Relaxed crystal structures

LiCe2N3 (Immm), relaxed in r2SCAN+rVV10:
{"group": "Immm", "cell": {"a": 3.617, "b": 4.46, "c": 11.102}, "sites": [["Li", "2a", 0, 0, 0], ["Ce", "4i", 0, 0, 0.3447], ["N", "2d", 0.5, 0, 0.5], ["N", "4j", 0.5, 0, 0.2058]]}

Li2CeN2 (P-3m1), relaxed in r2SCAN+rVV10:
{"group": "P-3m1", "cell": {"a": 3.567, "c": 5.423}, "sites": [["Ce", "1a", 0, 0, 0], ["N", "2d", "1/3", "2/3", 0.2278], ["Li", "2d", "1/3", "2/3", 0.6038]]}

Li2CN2 (I4/mmm), relaxed in r2SCAN+rVV10:
{"group": "I4/mmm", "cell": {"a": 3.632, "c": 8.713}, "sites": [["Li", "4d", 0, 0.5, 0.25], ["C", "2a", 0, 0, 0], ["N", "4e", 0, 0, 0.1409]]}

Li2Ce4N4Se3 (R-3m), relaxed in r2SCAN+rVV10:
{"group": "R-3m", "cell": {"a": 3.952, "c": 52.001}, "sites": [["Se", "3a", 0, 0, 0], ["Se", "6c", 0, 0, 0.1331], ["Li", "6c", 0, 0, 0.1832], ["Ce", "6c", 0, 0, 0.2939], ["Ce", "6c", 0, 0, 0.4267], ["N", "6c", 0, 0, 0.3832], ["N", "6c", 0, 0, 0.2504]]}

LiCN (Pnma), relaxed in r2SCAN+rVV10:
{"group": "Pnma", "cell": {"a": 8.93, "b": 3.679, "c": 5.674}, "sites": [["Li", "4c", 0.8766, 0.25, -0.0023], ["N", "4c", 0.0698, 0.25, 0.1847], ["C", "4c", 0.1745, 0.25, 0.308]]}

Li3B8N9 (Cm), relaxed in r2SCAN+rVV10:
{"group": "Cm", "cell": {"a": 32.083, "b": 2.542, "c": 4.524, "beta": 107.74}, "sites": [["N", "2a", 0, 0, 0], ["N", "2a", 0.4455, 0, 0.2013], ["N", "2a", 0.8878, 0, 0.3538], ["N", "2a", 0.3352, 0, -0.4413], ["N", "2a", 0.7836, 0, -0.227], ["N", "2a", 0.2319, 0, -0.0137], ["N", "2a", 0.6799, 0, 0.1978], ["N", "2a", 0.1275, 0, 0.4055], ["N", "2a", 0.5784, 0, -0.3463], ["B", "2a", 0.9648, 0, 0.1161], ["B", "2a", 0.4064, 0, 0.2943], ["B", "2a", 0.8523, 0, 0.4884], ["B", "2a", 0.3006, 0, -0.2985], ["B", "2a", 0.7489, 0, -0.0848], ["B", "2a", 0.1971, 0, 0.1276], ["B", "2a", 0.6448, 0, 0.3364], ["B", "2a", 0.0952, 0, -0.4214], ["Li", "2a", 0.4794, 0, 0.7011], ["Li", "2a", 0.5259, 0, 0.2928], ["Li", "2a", 0.0566, 0, -0.0845]]}

Li2Ce4N4Se3 (R3m), relaxed in r2SCAN+rVV10:
{"group": "R3m", "cell": {"a": 3.945, "c": 52.054}, "sites": [["Se", "3a", 0, 0, 0], ["Se", "3a", 0, 0, 0.134], ["Se", "3a", 0, 0, 0.8663], ["Li", "3a", 0, 0, 0.8164], ["Li", "3a", 0, 0, 0.5151], ["Ce", "3a", 0, 0, 0.7066], ["Ce", "3a", 0, 0, 0.6266], ["Ce", "3a", 0, 0, 0.4273], ["Ce", "3a", 0, 0, 0.2393], ["N", "3a", 0, 0, 0.3837], ["N", "3a", 0, 0, 0.283], ["N", "3a", 0, 0, 0.7503], ["N", "3a", 0, 0, 0.583]]}

LiCe3N3Te2 (R3m), relaxed in r2SCAN+rVV10:
{"group": "R3m", "cell": {"a": 4.01, "c": 77.668}, "sites": [["Te", "3a", 0, 0, 0], ["Te", "3a", 0, 0, 0.0947], ["Te", "3a", 0, 0, 0.1894], ["Te", "3a", 0, 0, 0.9054], ["Li", "3a", 0, 0, 0.8699], ["Li", "3a", 0, 0, 0.5558], ["Ce", "3a", 0, 0, 0.6962], ["Ce", "3a", 0, 0, 0.637], ["Ce", "3a", 0, 0, 0.7908], ["Ce", "3a", 0, 0, 0.3984], ["Ce", "3a", 0, 0, 0.2681], ["Ce", "3a", 0, 0, 0.493], ["N", "3a", 0, 0, 0.3696], ["N", "3a", 0, 0, 0.2971], ["N", "3a", 0, 0, 0.4642], ["N", "3a", 0, 0, 0.7252], ["N", "3a", 0, 0, 0.6081], ["N", "3a", 0, 0, 0.8197]]}

Li2Ce4N4S3 (R3m), relaxed in r2SCAN+rVV10:
{"group": "R3m", "cell": {"a": 3.893, "c": 50.39}, "sites": [["S", "3a", 0, 0, 0], ["S", "3a", 0, 0, 0.1348], ["S", "3a", 0, 0, 0.8654], ["Li", "3a", 0, 0, 0.8162], ["Li", "3a", 0, 0, 0.5162], ["Ce", "3a", 0, 0, 0.706], ["Ce", "3a", 0, 0, 0.6275], ["Ce", "3a", 0, 0, 0.4291], ["Ce", "3a", 0, 0, 0.2376], ["N", "3a", 0, 0, 0.3835], ["N", "3a", 0, 0, 0.2832], ["N", "3a", 0, 0, 0.7515], ["N", "3a", 0, 0, 0.5819]]}

Li2Ce4N4S3 (R-3m), relaxed in r2SCAN+rVV10:
{"group": "R-3m", "cell": {"a": 3.904, "c": 50.11}, "sites": [["S", "3a", 0, 0, 0], ["S", "6c", 0, 0, 0.1341], ["Li", "6c", 0, 0, 0.1835], ["Ce", "6c", 0, 0, 0.2949], ["Ce", "6c", 0, 0, 0.4285], ["N", "6c", 0, 0, 0.3829], ["N", "6c", 0, 0, 0.2492]]}

Li2Ce4N4S3 (I4/mmm), relaxed in r2SCAN+rVV10:
{"group": "I4/mmm", "cell": {"a": 3.866, "c": 29.287}, "sites": [["S", "2a", 0, 0, 0], ["S", "4e", 0, 0, 0.2993], ["Li", "4d", 0, 0.5, 0.25], ["Ce", "4e", 0, 0, 0.437], ["Ce", "4e", 0, 0, 0.1422], ["N", "8g", 0, 0.5, 0.1025]]}
